Relaxed surfaces of Y3TaO7 (C2221)

Miller indices refer to the conventional cell with roughly a = 10.5 Å, b = 7.4 Å, c = 7.5 Å. A slab's termination, or an adsorbate's site, needn't be the most stable one. Unless it was free, the lattice is the bulk crystal's, which may come from another functional.

A (101) slab (56 O, 8 Ta and 24 Y atoms), relaxed in r2SCAN:
88
Lattice="7.5052 0 0 0 12.8569 0 0 0 26.617" pbc="T T F"
O 7.501 12.181 7.623
O 1.486 2.069 7.83
O 5.919 2.062 7.958
O 5.221 8.615 7.99
O 3.061 5.946 8.138
O 2.287 8.715 8.289
O 3.712 11.882 8.256
O 0.091 5.403 8.388
Ta 0.022 1.035 8.511
Y 5.698 10.954 8.601
Ta 3.743 7.585 8.679
Y 1.727 10.994 8.691
Y 1.798 4.118 8.77
Y 7.172 7.575 8.845
Y 4.025 1.104 8.956
Y 5.842 4.204 9.023
O 7.427 9.798 9.43
O 5.348 6.437 9.46
O 3.794 3.339 9.558
O 5.991 0.114 9.685
O 1.3 0.184 9.794
O 7.498 2.718 9.876
O 3.499 7.864 10.614
O 5.056 10.523 10.708
O 2.177 10.61 10.864
O 1.546 4.474 11.095
O 7.5 7.477 11.058
O 3.786 0.99 11.183
O 6.061 4.435 11.294
Ta 7.501 3.172 11.731
Y 5.436 6.573 11.699
Y 0.212 9.672 11.734
Ta 3.686 9.661 11.738
Y 3.515 3.311 11.798
Y 5.534 12.661 11.84
Y 1.905 6.568 11.857
Y 1.973 12.794 11.893
O 6.248 1.892 12.372
O 1.569 2.139 12.379
O 3.689 5.511 12.533
O 0.017 11.814 12.52
O 5.073 8.642 12.671
O 2.19 8.731 12.702
O 3.77 11.193 12.926
O 0.018 3.827 13.691
O 5.942 6.288 13.915
O 1.32 6.377 13.946
O 3.769 3.205 14.097
O 7.442 9.508 14.084
O 5.322 0.023 14.238
O 2.496 0.27 14.245
Y 5.725 2.226 14.724
Y 1.781 2.358 14.777
Y 5.658 8.452 14.76
Y 7.268 11.708 14.819
Y 3.964 5.347 14.883
Ta 7.439 5.359 14.879
Y 1.684 8.446 14.918
Ta 3.748 11.847 14.886
O 2.308 10.584 15.323
O 0.033 1.172 15.434
O 5.299 10.545 15.522
O 3.748 7.542 15.559
O 5.93 4.41 15.753
O 1.303 4.496 15.909
O 7.252 7.155 16.003
O 3.746 12.301 16.741
O 5.052 1.979 16.823
O 2.238 2.048 16.932
O 0.041 11.68 17.059
O 3.675 5.221 17.187
O 1.596 8.582 17.157
Y 2.089 10.815 17.594
Y 0.273 1.059 17.661
Y 3.419 7.444 17.772
Y 5.55 10.901 17.847
Y 5.48 4.025 17.926
Ta 7.495 7.435 17.938
Y 1.946 4.065 18.016
Ta 3.775 1.127 18.106
O 3.843 9.616 18.229
O 6.04 6.304 18.328
O 7.464 3.137 18.361
O 6.814 9.074 18.479
O 1.469 6.404 18.627
O 2.167 0.1 18.659
O 5.238 0.094 18.787
O 3.749 2.839 18.994
